Relaxed structures from a DFT study of one NH3 molecule in amorphous SiO2

They can include metastable forms, forms that only their symmetry keeps from distorting, and reference structures, such as a clean host or a free molecule. Many lattices were held, and may come from another functional. Learned potentials proposed many of the starting structures, and made any amorphous part.

A cell of the film with one added NH3 (3 H, 1 N, 72 O and 36 Si atoms), relaxed in r2SCAN+rVV10:
112
Lattice="11.7281 0.0129 -0.0083 0.0129 11.4017 0.174 -0.0083 0.174 11.5722" pbc="T T T"
Si 3.417 1.854 0.19
Si 11.483 8.781 0.235
O 2.474 0.545 0.252
O 3.668 5.285 0.348
Si 2.364 10.324 0.272
Si 5.269 5.379 0.485
O 0.792 9.977 0.512
O 8.821 6.442 0.84
O 7.843 11.135 0.926
O 11.381 3.298 1.032
O 3.19 9.489 1.405
O 5.839 9.435 1.524
O 3.823 2.466 1.647
O 10.866 8.062 1.565
Si 9.372 7.496 1.939
Si 7.327 9.96 1.911
O 8.35 8.733 2.034
O 5.492 5.606 2.074
Si 4.479 9.848 2.315
Si 0.066 3.676 2.546
O 4.386 11.436 2.479
Si 4.501 1.534 2.79
O 1.597 3.262 2.808
O 11.635 5.27 2.927
O 6.084 1.786 3.035
O 8.699 1.357 3.327
O 9.477 6.692 3.343
O 7.161 10.667 3.361
O 10.809 2.843 3.48
Si 4.931 5.542 3.601
Si 7.224 0.794 3.667
O 3.846 4.361 3.783
O 4.493 9.306 3.822
Si 2.709 3.239 3.986
O 3.544 1.831 4.072
Si 10.784 6.045 4.069
Si 9.407 2.552 4.168
O 8.313 3.754 4.171
O 4.184 6.84 4.18
O 6.259 5.391 4.5
H 0.731 10.256 4.795
O 11.477 7.286 4.866
Si 4.126 8.238 4.975
Si 7.282 4.423 5.238
O 7.005 0.77 5.26
O 10.451 4.969 5.253
O 1.857 3.345 5.35
H 1.892 11.25 5.402
O 2.641 8.573 5.492
O 9.726 2.101 5.682
N 1.144 10.603 5.661
O 6.396 3.265 5.936
O 9.574 8.806 5.978
H 0.431 11.143 6.153
Si 10.869 7.861 6.274
O 5.127 8.321 6.254
O 8.121 5.215 6.377
Si 6.633 1.765 6.471
Si 9.71 5.24 6.691
Si 2.07 3.73 6.896
O 2.256 5.337 6.922
Si 1.905 9.012 6.89
O 9.368 11.137 6.874
Si 9.351 1.293 7.032
O 5.278 1.232 7.117
O 0.328 8.594 7.052
O 7.185 9.586 7.14
Si 8.798 9.658 7.118
O 10.234 6.674 7.177
O 7.873 1.75 7.52
O 3.364 2.991 7.476
Si 5.808 8.853 7.626
O 0.815 3.256 7.785
O 10.06 4.162 7.825
O 2.394 10.284 7.801
O 2.642 7.796 7.871
O 10.495 1.617 8.12
Si 4.374 2 8.213
Si 2.234 6.295 8.23
Si 11.098 3.089 8.443
O 4.888 9.887 8.485
O 6.171 7.625 8.643
O 9.309 9.15 8.574
O 0.714 6.292 8.804
O 3.606 0.786 8.955
Si 3.484 10.568 8.955
O 5.364 2.919 9.128
O 3.1 5.499 9.379
O 11.193 3.232 10.039
O 7.928 6.121 9.979
O 8.531 11.21 10.042
Si 6.851 7.343 10.088
Si 8.897 9.623 10.057
Si 0.295 6.419 10.347
O 10.463 6.163 10.441
O 2.942 10.054 10.398
Si 5.923 2.744 10.646
O 7.633 8.714 10.552
O 7.359 2.034 10.697
Si 2.669 4.852 10.817
O 2.762 3.22 10.86
O 0.594 7.891 10.932
O 10.167 9.471 11.024
Si 8.356 0.843 11.116
Si 9.059 5.743 11.073
O 4.898 1.637 11.249
O 1.174 5.341 11.181
O 5.803 6.841 11.222
Si 10.352 3.095 11.415
O 5.914 4.169 11.447
O 9.123 4.167 11.417
O 9.736 1.596 11.539

A cell of the film with one added NH3 (3 H, 1 N, 72 O and 36 Si atoms), relaxed in r2SCAN+rVV10:
112
Lattice="11.7281 0.0129 -0.0083 0.0129 11.4017 0.174 -0.0083 0.174 11.5722" pbc="T T T"
Si 3.385 1.826 0.242
Si 11.458 8.77 0.223
O 2.453 0.513 0.289
Si 2.36 10.296 0.268
O 3.638 5.277 0.411
Si 5.244 5.379 0.52
O 0.801 9.927 0.535
O 8.754 6.388 0.858
O 7.841 11.136 0.948
O 11.359 3.282 1.039
O 3.228 9.462 1.367
O 10.861 7.926 1.481
O 5.864 9.435 1.566
O 3.839 2.446 1.679
Si 9.357 7.456 1.921
Si 7.361 9.953 1.941
O 8.339 8.691 2.018
O 5.478 5.634 2.106
Si 4.484 9.84 2.316
H 10.994 0.112 2.542
Si 0.074 3.674 2.542
O 4.38 11.423 2.493
Si 4.512 1.514 2.824
O 1.606 3.246 2.783
O 11.665 5.272 2.911
N 10.773 10.569 3.017
O 6.096 1.76 3.052
H 11.652 10.087 3.205
O 8.709 1.388 3.345
O 9.485 6.673 3.337
O 7.214 10.658 3.398
O 10.819 2.859 3.493
Si 4.918 5.556 3.636
Si 7.249 0.792 3.69
O 3.833 4.374 3.795
O 4.454 9.297 3.824
H 10.287 10.656 3.908
Si 2.709 3.231 3.975
Si 10.813 6.059 4.045
O 3.566 1.842 4.1
Si 9.418 2.582 4.188
O 8.33 3.79 4.183
O 4.153 6.84 4.241
O 6.253 5.411 4.53
O 11.505 7.323 4.811
Si 4.109 8.259 4.998
O 10.502 4.994 5.245
O 7.033 0.793 5.284
O 1.826 3.353 5.321
Si 7.306 4.46 5.258
O 2.633 8.629 5.57
O 9.73 2.133 5.703
O 6.434 3.298 5.969
O 9.613 8.855 5.978
Si 10.921 7.918 6.216
O 5.113 8.337 6.274
O 8.173 5.267 6.372
Si 6.664 1.792 6.492
Si 9.767 5.285 6.68
Si 2.07 3.686 6.868
O 2.261 5.298 6.939
O 9.348 11.162 6.897
Si 9.365 1.315 7.05
O 0.404 8.676 6.962
O 5.32 1.236 7.141
O 10.319 6.724 7.139
Si 2.013 8.808 7.054
O 7.201 9.569 7.147
Si 8.816 9.673 7.133
O 3.395 2.983 7.411
O 7.895 1.786 7.548
Si 5.814 8.864 7.638
O 0.845 3.22 7.796
O 10.12 4.211 7.819
O 2.386 10.216 7.755
O 2.695 7.658 8.002
O 10.49 1.644 8.151
Si 4.376 2.004 8.197
Si 2.229 6.148 8.305
Si 11.118 3.106 8.45
O 4.876 9.903 8.479
O 9.32 9.158 8.589
O 6.144 7.633 8.66
O 0.701 6.21 8.833
O 3.558 0.796 8.899
Si 3.461 10.582 8.925
O 5.327 2.926 9.149
O 3.076 5.366 9.447
O 11.211 3.261 10.046
O 7.891 6.099 9.981
O 8.477 11.205 10.046
Si 6.828 7.332 10.103
Si 8.88 9.628 10.07
Si 0.257 6.417 10.367
O 2.907 10.07 10.364
O 10.425 6.17 10.461
O 7.629 8.694 10.557
O 7.319 2.026 10.733
Si 5.885 2.738 10.668
O 0.554 7.927 10.839
Si 2.617 4.818 10.919
O 2.668 3.195 10.97
O 10.143 9.516 11.05
Si 8.334 0.837 11.126
Si 9.02 5.722 11.078
O 4.846 1.625 11.24
O 5.769 6.83 11.23
O 1.141 5.383 11.254
Si 10.345 3.088 11.406
O 9.104 4.143 11.398
O 9.729 1.588 11.508
O 5.873 4.159 11.482

A cell of the film with one added NH3 (3 H, 1 N, 72 O and 36 Si atoms), relaxed in r2SCAN+rVV10:
112
Lattice="11.7281 0.0129 -0.0083 0.0129 11.4017 0.174 -0.0083 0.174 11.5722" pbc="T T T"
Si 11.428 8.834 0.137
O 2.418 0.581 0.187
Si 3.353 1.886 0.15
Si 2.312 10.369 0.18
O 3.596 5.337 0.323
Si 5.202 5.438 0.433
O 0.744 10.012 0.427
O 8.745 6.505 0.759
O 11.321 3.346 0.947
O 7.783 11.206 0.864
O 3.213 9.505 1.222
O 10.829 8.084 1.457
O 5.82 9.457 1.493
O 3.799 2.509 1.588
Si 9.327 7.553 1.849
Si 7.293 10.025 1.861
O 5.438 5.685 2.019
O 8.339 8.813 1.964
O 4.383 0.084 2.182
Si 4.424 9.897 2.214
Si 0.032 3.737 2.451
Si 4.468 1.565 2.729
O 1.566 3.32 2.696
O 11.616 5.339 2.811
O 6.045 1.84 2.99
H 0.479 11.234 3.095
O 8.671 1.438 3.245
O 9.443 6.744 3.25
O 7.144 10.733 3.313
O 10.781 2.922 3.403
N 1.336 10.804 3.443
Si 7.204 0.865 3.607
Si 4.882 5.609 3.551
O 3.8 4.424 3.719
O 4.389 9.365 3.729
H 1.093 9.858 3.737
Si 2.668 3.285 3.886
O 3.507 1.882 4
Si 10.773 6.122 3.953
Si 9.383 2.624 4.096
O 8.291 3.831 4.107
O 4.12 6.899 4.15
H 1.604 11.312 4.285
O 6.219 5.464 4.442
O 11.464 7.387 4.721
Si 4.062 8.321 4.901
O 10.464 5.055 5.149
O 7.011 0.864 5.204
O 1.786 3.406 5.234
Si 7.271 4.515 5.176
O 2.58 8.674 5.473
O 9.708 2.171 5.607
O 6.397 3.363 5.901
O 9.557 8.896 5.897
Si 10.876 7.977 6.13
O 5.06 8.408 6.183
O 8.139 5.331 6.282
Si 6.638 1.856 6.416
Si 9.733 5.341 6.588
Si 2.034 3.748 6.78
O 2.221 5.361 6.85
O 9.312 11.209 6.823
O 0.358 8.742 6.871
Si 9.34 1.364 6.958
Si 1.968 8.868 6.96
Si 8.765 9.725 7.046
O 5.296 1.294 7.064
O 10.294 6.775 7.053
O 7.148 9.634 7.058
O 3.365 3.045 7.309
O 7.876 1.85 7.464
Si 5.761 8.93 7.55
O 2.348 10.285 7.641
O 0.816 3.285 7.723
O 10.085 4.26 7.718
O 2.656 7.725 7.911
O 10.47 1.695 8.056
Si 4.34 2.067 8.106
Si 2.195 6.214 8.215
Si 11.082 3.161 8.361
O 4.823 9.964 8.396
O 9.259 9.203 8.504
O 6.096 7.698 8.573
O 0.669 6.286 8.748
O 3.513 0.863 8.801
Si 3.406 10.649 8.83
O 5.285 2.997 9.057
O 3.044 5.434 9.356
O 7.851 6.175 9.903
O 11.149 3.324 9.958
Si 6.778 7.4 10.018
Si 8.831 9.681 9.984
O 8.449 11.263 9.97
Si 0.224 6.465 10.284
O 2.825 10.144 10.257
O 10.391 6.227 10.363
O 7.571 8.765 10.479
O 7.281 2.094 10.629
Si 5.845 2.805 10.574
Si 2.585 4.873 10.824
O 0.525 7.96 10.798
O 2.645 3.253 10.867
Si 8.285 0.904 11.04
Si 8.986 5.801 10.995
O 10.1 9.539 10.955
O 4.815 1.687 11.148
O 5.724 6.891 11.146
O 1.103 5.42 11.157
Si 10.295 3.157 11.325
O 9.062 4.226 11.336
O 9.675 1.658 11.432
O 5.835 4.223 11.391

A cell of the film with one added NH3 (3 H, 1 N, 72 O and 36 Si atoms), relaxed in r2SCAN+rVV10:
112
Lattice="11.7281 0.0129 -0.0083 0.0129 11.4017 0.174 -0.0083 0.174 11.5722" pbc="T T T"
O 9.483 1.445 0.124
Si 11.516 8.747 0.222
H 0.179 0.656 0.316
Si 3.437 1.805 0.346
O 2.551 0.456 0.419
O 3.626 5.258 0.438
Si 2.449 10.238 0.383
Si 5.233 5.385 0.526
O 0.864 9.905 0.569
O 8.747 6.38 0.947
O 7.597 11.141 0.942
O 11.358 3.314 1.128
O 10.878 7.978 1.502
O 3.239 9.423 1.541
O 3.911 2.446 1.755
O 5.848 9.303 1.759
Si 9.376 7.482 1.947
O 8.429 8.786 2.018
Si 7.321 9.946 1.997
O 5.46 5.639 2.109
Si 4.494 9.824 2.484
Si 0.082 3.692 2.612
O 4.467 11.423 2.557
O 1.623 3.235 2.799
Si 4.575 1.516 2.909
O 11.704 5.296 2.992
O 6.154 1.774 3.129
O 8.771 1.362 3.443
O 9.529 6.755 3.387
O 7.25 10.662 3.452
O 10.855 2.892 3.608
Si 4.897 5.577 3.634
Si 7.3 0.79 3.763
O 3.799 4.414 3.82
Si 2.713 3.237 3.998
O 4.426 9.388 4.023
Si 10.838 6.104 4.097
O 3.602 1.865 4.16
O 8.329 3.77 4.243
O 4.173 6.891 4.232
Si 9.446 2.585 4.274
O 6.23 5.398 4.511
O 11.541 7.346 4.89
Si 4.115 8.242 5.106
O 1.799 3.361 5.321
Si 7.277 4.471 5.266
O 10.457 5.049 5.279
O 7.033 0.791 5.35
O 2.642 8.556 5.709
O 9.724 2.154 5.804
O 6.411 3.317 6.003
O 9.659 8.925 6.023
O 8.09 5.378 6.339
Si 10.932 7.95 6.28
O 5.135 8.259 6.369
Si 6.622 1.809 6.531
Si 9.673 5.366 6.678
Si 1.975 3.676 6.876
O 2.255 5.273 6.981
O 9.348 11.199 7.027
O 5.256 1.262 7.146
Si 9.316 1.356 7.149
O 0.411 8.659 7.081
O 10.268 6.771 7.181
Si 2.02 8.749 7.187
O 7.22 9.563 7.165
Si 8.834 9.697 7.188
O 3.214 2.869 7.472
O 7.828 1.803 7.611
O 0.681 3.293 7.741
Si 5.869 8.825 7.699
O 9.934 4.256 7.792
O 2.41 10.147 7.901
O 2.68 7.591 8.139
Si 4.296 1.979 8.221
O 10.394 1.73 8.294
Si 2.194 6.075 8.374
Si 10.981 3.243 8.464
O 4.93 9.86 8.549
O 9.32 9.15 8.638
O 6.249 7.611 8.716
O 0.659 6.134 8.888
O 3.577 0.739 8.979
Si 3.523 10.523 9.027
O 5.198 2.971 9.146
O 3.022 5.247 9.497
O 11.073 3.547 10.021
O 7.9 6.019 10.098
Si 8.913 9.616 10.127
O 8.465 11.179 10.119
Si 6.891 7.29 10.174
H 11.424 0.94 10.318
Si 0.236 6.378 10.427
O 3.033 10.017 10.497
O 7.24 2.016 10.584
Si 5.838 2.772 10.629
O 10.4 6.256 10.58
O 7.71 8.641 10.65
H 0.959 1.853 10.855
O 0.614 7.894 10.862
Si 2.58 4.769 10.994
O 10.239 9.573 11.042
N 0.047 1.479 11.112
O 2.61 3.135 11.104
Si 8.184 0.845 11.157
Si 9.045 5.644 11.198
O 4.853 1.642 11.259
O 1.12 5.359 11.331
O 5.758 6.843 11.254
Si 10.448 2.945 11.45
O 9.181 4.093 11.532
O 5.853 4.171 11.47

A cell of the film with one added NH3 (3 H, 1 N, 72 O and 36 Si atoms), relaxed in r2SCAN+rVV10:
112
Lattice="11.5768 0.2785 -0.1733 0.2785 11.6497 -0.3982 -0.1733 -0.3982 12.0152" pbc="T T T"
O 3.826 11.732 -0.398
O 2.834 7.255 -0.083
O 5.166 8.691 -0.09
Si 1.224 6.988 0.014
O 0.293 8.328 0.119
Si 11.244 0.377 0.188
Si 5.539 3.203 0.258
Si 0.359 3.074 0.554
Si 3.828 8.272 0.724
O 2.933 9.632 0.796
O 10.894 10.927 0.793
O 0.044 1.541 0.974
O 1.863 3.424 0.999
O 4.408 4.208 0.953
O 9.372 8.643 0.965
Si 10.868 9.328 1.009
H 7.908 3.756 1.05
O 10.873 4.3 1.128
O 5.72 1.856 1.267
H 6.961 5.078 1.267
N 6.988 4.061 1.374
O 1.022 6.283 1.44
Si 3.155 3.784 1.892
O 9.427 6.228 2.029
O 7.108 7.434 1.987
O 4.399 7.648 2.115
Si 8.714 7.674 2.112
H 6.929 3.832 2.368
Si 10.448 5.06 2.475
O 11.305 9.173 2.568
Si 5.034 1.711 2.73
O 3.602 2.48 2.749
O 2.748 4.982 2.92
Si 5.815 7.846 2.914
Si 1.478 5.986 2.954
O 4.77 0.196 3.23
O 5.99 9.416 3.216
O 9.668 3.986 3.362
O 0.127 5.293 3.545
O 9.028 8.342 3.567
O 6.044 2.513 3.741
O 1.815 7.33 3.777
Si 10.361 9.213 3.896
Si 5.463 10.745 3.945
O 5.838 6.944 4.257
O 9.894 10.7 4.289
O 9.415 1.683 4.489
Si 9.416 3.282 4.769
O 6.667 11.396 4.782
O 11.263 8.527 5.039
O 4.314 10.308 4.984
Si 6.378 3.247 5.141
O 7.914 3.741 5.175
Si 1.271 7.913 5.197
O 5.438 4.543 5.329
Si 9.566 0.429 5.5
Si 5.595 6.132 5.642
O 2.055 9.254 5.61
O 10.51 3.703 5.905
O 1.528 6.725 6.245
Si 3.26 10.154 6.189
O 10.923 0.643 6.349
O 6.199 2.163 6.32
O 4.216 6.676 6.293
Si 6.719 0.638 6.473
O 8.332 0.499 6.572
O 6.844 6.308 6.663
O 2.484 -0.018 6.982
Si 2.836 6.343 7.095
O 2.747 4.78 7.393
Si 10.26 3.938 7.512
O 9.041 4.969 7.497
O 3.837 9.476 7.55
O 5.94 0.11 7.778
Si 10.903 1.121 7.9
O 3.212 2.33 7.923
Si 7.845 5.948 7.892
O 9.961 2.442 8.101
Si 2.385 0.982 8.238
O 10.621 11.485 8.299
O 11.436 4.561 8.445
O 2.764 7.234 8.447
O 8.511 7.332 8.419
O 0.816 1.276 8.504
O 7.116 9.568 8.454
Si 3.231 3.802 8.576
Si 6.741 11.113 8.756
Si 3.62 8.544 8.862
O 4.677 4.287 9.066
O 7.099 5.147 9.069
O 5.067 7.999 9.322
Si 8.111 8.611 9.309
Si 9.567 11.176 9.478
O 7.841 0.19 9.602
O 2.993 0.355 9.579
O 9.384 9.558 9.698
O 2.19 3.889 9.806
O 5.65 11.259 9.919
Si 5.899 4.687 10.034
Si 0.63 4.206 10.051
O 2.876 9.276 10.097
O 7.314 8.067 10.625
Si 5.771 7.581 10.715
Si 4.069 0.469 10.782
O 0.536 5.638 10.832
O 0.028 3.013 10.986
O 6.271 3.493 11.039
O 5.597 5.992 10.959
O 9.886 0.267 11.161
O 4.39 1.979 11.156
O 1.089 10.71 11.306
Si 2.585 10.136 11.452

A cell of the film with one added NH3 (3 H, 1 N, 72 O and 36 Si atoms), relaxed in r2SCAN+rVV10:
112
Lattice="11.5768 0.2785 -0.1733 0.2785 11.6497 -0.3982 -0.1733 -0.3982 12.0152" pbc="T T T"
O 2.884 7.327 -0.147
O 5.174 8.791 -0.061
Si 1.284 6.998 -0.046
Si 5.268 3.147 0.097
O 0.302 8.295 0.057
Si 11.207 0.362 0.474
Si 0.189 3.142 0.524
Si 3.841 8.321 0.73
O 10.583 10.742 0.668
O 11.29 1.976 0.831
O 4.206 4.151 0.825
O 2.923 9.673 0.819
O 9.4 8.303 0.933
Si 10.784 9.179 0.927
O 10.827 4.555 1.008
O 1.714 3.335 1.052
O 5.745 2.075 1.241
O 1.151 6.298 1.388
Si 3.029 3.736 1.875
O 7.048 7.453 2.008
O 4.373 7.688 2.134
Si 8.651 7.549 2.176
H 1.275 10.676 2.305
O 9.205 6.049 2.353
N 0.653 -0.041 2.462
H 1.448 0.605 2.481
Si 10.433 5.026 2.489
O 11.307 9.1 2.486
Si 5.061 1.782 2.706
O 3.572 2.442 2.697
O 2.706 4.922 2.933
Si 1.491 6 2.922
Si 5.788 7.873 2.949
O 4.831 0.231 3.131
H 0.013 0.254 3.204
O 5.975 9.449 3.231
O 10.029 3.711 3.302
O 0.101 5.393 3.491
O 9.008 8.38 3.539
O 6.018 2.531 3.762
O 1.878 7.317 3.765
Si 10.394 9.16 3.838
Si 5.458 10.805 3.909
O 10.047 10.678 4.247
O 5.842 7.005 4.319
O 9.409 1.61 4.576
Si 9.513 3.223 4.726
O 6.623 11.482 4.774
O 8.027 3.835 4.944
O 4.269 10.386 4.919
O 11.282 8.441 4.975
Si 6.507 3.3 5.085
Si 1.299 7.884 5.175
O 5.542 4.566 5.355
O 2.025 9.277 5.534
Si 9.621 0.341 5.552
Si 5.644 6.153 5.689
O 10.537 3.673 5.915
Si 3.214 10.193 6.125
O 6.491 2.233 6.307
O 1.586 6.727 6.252
O 4.259 6.68 6.338
O 10.966 0.591 6.406
Si 6.799 0.654 6.471
O 8.377 0.3 6.596
O 6.855 6.312 6.764
O 2.429 0.03 6.886
Si 2.88 6.354 7.131
Si 10.264 3.908 7.514
O 2.833 4.795 7.462
O 9.012 4.902 7.514
O 3.746 9.514 7.506
O 6.009 0.176 7.792
O 3.264 2.318 7.929
Si 10.927 1.104 7.953
Si 7.862 5.908 7.977
O 9.965 2.416 8.108
Si 2.386 0.987 8.18
O 11.456 4.558 8.408
O 7.218 9.563 8.371
O 10.672 11.486 8.38
O 0.841 1.317 8.506
O 2.776 7.256 8.472
O 8.559 7.276 8.5
Si 3.283 3.777 8.624
Si 6.83 11.095 8.728
Si 3.559 8.62 8.857
O 4.721 4.208 9.199
O 7.138 5.105 9.183
O 5.032 8.178 9.337
Si 8.165 8.617 9.303
O 3.007 0.235 9.453
Si 9.64 11.167 9.59
O 7.896 0.159 9.668
O 9.44 9.534 9.719
O 2.199 3.823 9.815
O 5.681 11.169 9.859
Si 0.642 4.198 10.018
O 2.764 9.319 10.088
Si 5.907 4.747 10.155
O 7.298 8.159 10.608
Si 4.07 0.342 10.651
Si 5.751 7.71 10.707
O 0.611 5.641 10.776
O 4.375 1.891 10.943
O -0.017 3.041 10.945
O 5.54 6.121 10.914
O 9.95 0.235 11.261
O 6.203 3.645 11.329
Si 2.525 10.166 11.466
O 1.063 10.802 11.456
O 3.661 11.327 11.552

A cell of the film with one added NH3 (3 H, 1 N, 72 O and 36 Si atoms), relaxed in r2SCAN+rVV10:
112
Lattice="11.5768 0.2785 -0.1733 0.2785 11.6497 -0.3982 -0.1733 -0.3982 12.0152" pbc="T T T"
O 2.798 7.291 -0.093
O 5.12 8.736 -0.121
Si 5.274 3.142 0.084
Si 1.198 6.982 0.053
Si 11.235 0.314 0.242
O 0.264 8.286 0.295
Si 0.341 3.027 0.702
Si 3.808 8.279 0.719
O 2.93 9.653 0.794
O 4.284 4.168 0.879
O 10.941 10.907 0.906
O 0.033 1.476 1.007
O 9.293 8.735 0.961
O 5.798 2.042 1.173
O 1.843 3.278 1.222
Si 10.822 9.316 1.169
O 10.836 4.167 1.334
O 1.095 6.099 1.387
O 9.516 6.315 1.917
O 7.086 7.411 1.921
Si 3.16 3.761 1.997
O 4.394 7.611 2.081
Si 8.685 7.694 2.069
Si 10.414 5.136 2.538
Si 5.246 1.815 2.7
O 11.133 9.077 2.723
O 3.801 2.541 2.848
Si 1.496 5.971 2.941
Si 5.821 7.818 2.864
O 2.779 4.972 3.004
O 5.936 9.403 3.136
O 5.028 0.277 3.156
O 6.335 2.58 3.626
O 9.519 4.316 3.578
O 0.138 5.342 3.57
O 1.839 7.382 3.637
O 8.896 8.296 3.565
Si 5.522 10.761 3.868
Si 10.169 9.187 4.136
O 9.946 10.826 4.123
O 5.878 6.978 4.256
O 9.592 1.825 4.404
O 6.759 11.222 4.795
Si 9.461 3.379 4.859
O 4.305 10.465 4.884
Si 6.452 3.233 5.098
Si 1.324 7.913 5.089
O 11.335 8.5 5.073
O 5.514 4.536 5.24
Si 9.623 0.526 5.367
O 7.972 3.622 5.453
O 2.134 9.237 5.518
Si 5.661 6.111 5.61
H 8.165 9.525 5.739
N 9.106 9.15 5.869
O 10.58 3.731 5.997
O 6.032 2.066 6.14
O 1.652 6.671 6.074
Si 3.267 10.216 6.094
H 9.007 8.191 6.202
O 10.913 0.639 6.34
O 4.31 6.639 6.317
Si 6.733 0.632 6.381
O 8.353 0.642 6.418
H 9.564 9.673 6.619
O 6.908 6.243 6.658
O 2.407 0.019 6.885
Si 2.883 6.357 7.046
O 2.792 4.826 7.482
O 3.864 9.566 7.473
Si 10.283 3.904 7.598
O 9.081 4.951 7.615
O 6.028 0.128 7.738
Si 10.845 1.082 7.895
O 3.111 2.344 7.949
Si 7.841 5.886 7.944
O 9.921 2.405 8.141
Si 2.307 0.968 8.178
O 2.732 7.339 8.326
O 10.544 11.431 8.27
O 8.485 7.297 8.435
O 7.146 9.551 8.395
O 0.753 1.222 8.531
O 11.461 4.483 8.542
Si 3.214 3.797 8.641
Si 6.759 11.092 8.714
Si 3.604 8.621 8.778
O 7.079 5.103 9.128
O 4.699 4.148 9.15
O 5.04 8.062 9.267
Si 8.09 8.587 9.311
O 2.947 0.247 9.458
Si 9.554 11.132 9.511
O 7.826 0.154 9.657
O 9.377 9.509 9.686
O 5.615 11.205 9.834
O 2.207 3.911 9.897
O 2.859 9.297 10.048
Si 5.87 4.698 10.109
Si 0.64 4.214 10.152
O 7.259 8.081 10.607
Si 4.005 0.371 10.653
Si 5.705 7.629 10.676
O 0.506 5.694 10.821
O 5.486 6.048 10.903
O 4.295 1.917 10.962
O 9.885 0.181 11.198
O 0.07 3.065 11.152
O 6.207 3.594 11.263
O 1.058 10.662 11.298
Si 2.558 10.115 11.431
O 3.622 11.334 11.552

A cell of the film with one added NH3 (3 H, 1 N, 72 O and 36 Si atoms), relaxed in r2SCAN+rVV10:
112
Lattice="11.5768 0.2785 -0.1733 0.2785 11.6497 -0.3982 -0.1733 -0.3982 12.0152" pbc="T T T"
O 2.851 7.299 -0.091
O 5.153 8.773 -0.078
Si 5.204 3.21 0.008
Si 1.263 6.953 0.049
O 0.294 8.264 0.18
Si 11.173 0.357 0.252
Si 0.379 3.016 0.686
Si 3.822 8.318 0.734
O 4.198 4.222 0.791
O 2.909 9.674 0.789
O 10.855 10.868 0.833
O 11.512 1.783 0.904
O 9.354 8.601 0.986
Si 10.854 9.268 1.047
O 5.786 2.125 1.054
O 10.888 4.309 1.155
H 7.233 11.43 1.206
O 1.845 3.213 1.303
O 1.139 6.201 1.457
H 7.864 1.12 1.893
Si 3.215 3.711 2.006
O 7.088 7.44 1.991
O 9.439 6.215 2.108
Si 8.689 7.637 2.14
O 4.385 7.683 2.122
N 7.141 0.517 2.287
Si 10.456 5.036 2.518
Si 5.425 1.674 2.626
O 11.283 9.124 2.608
O 3.973 2.535 2.771
Si 5.81 7.877 2.916
O 2.81 4.929 3.016
Si 1.53 5.922 2.991
H 7.534 0.074 3.12
O 5.979 9.465 3.149
O 4.753 0.259 3.21
O 9.715 3.957 3.428
O 0.16 5.257 3.563
O 8.976 8.347 3.586
O 6.354 2.553 3.66
O 1.82 7.287 3.798
Si 10.329 9.172 3.929
Si 5.406 10.775 3.895
O 5.853 7.039 4.3
O 9.882 10.674 4.316
O 9.464 1.662 4.528
Si 9.481 3.265 4.84
O 6.624 11.373 4.773
O 4.261 10.281 4.915
Si 6.481 3.274 5.084
O 11.219 8.445 5.058
O 5.531 4.571 5.231
Si 1.243 7.894 5.19
O 8.014 3.732 5.333
Si 9.561 0.403 5.539
O 1.948 9.305 5.503
Si 5.642 6.138 5.636
O 10.588 3.666 5.977
Si 3.168 10.172 6.092
O 6.159 2.173 6.232
O 4.258 6.64 6.313
O 1.568 6.774 6.293
O 10.9 0.58 6.416
Si 6.678 0.659 6.432
O 8.291 0.495 6.56
O 6.872 6.271 6.699
O 2.429 0.027 6.839
Si 2.877 6.333 7.112
O 2.763 4.766 7.397
O 3.668 9.477 7.475
Si 10.299 3.916 7.576
O 9.115 4.987 7.56
O 5.914 0.155 7.76
Si 10.902 1.115 7.946
O 3.229 2.312 7.913
Si 7.881 5.929 7.928
Si 2.37 0.972 8.137
O 9.946 2.422 8.149
O 8.515 7.331 8.445
O 7.162 9.595 8.374
O 10.661 11.503 8.402
O 0.825 1.3 8.48
O 11.476 4.482 8.54
O 2.83 7.185 8.491
Si 3.267 3.784 8.568
Si 6.754 11.124 8.704
Si 3.54 8.597 8.834
O 4.736 4.239 9.036
O 7.153 5.127 9.129
O 5.038 8.247 9.309
Si 8.11 8.636 9.285
O 2.984 0.203 9.406
Si 9.549 11.19 9.52
O 7.836 0.208 9.585
O 9.377 9.571 9.708
O 2.264 3.884 9.826
O 5.659 11.248 9.88
Si 5.881 4.768 10.042
Si 0.703 4.151 10.126
O 2.745 9.282 10.069
Si 4.01 0.389 10.627
O 7.275 8.158 10.601
Si 5.719 7.717 10.671
O 5.484 6.13 10.81
O 4.24 1.956 10.884
O 0.58 5.594 10.874
O 0.193 2.948 11.104
O 6.148 3.662 11.202
O 9.789 0.249 11.253
O 1.026 10.741 11.337
Si 2.516 10.146 11.434
O 3.33 -0.308 11.913
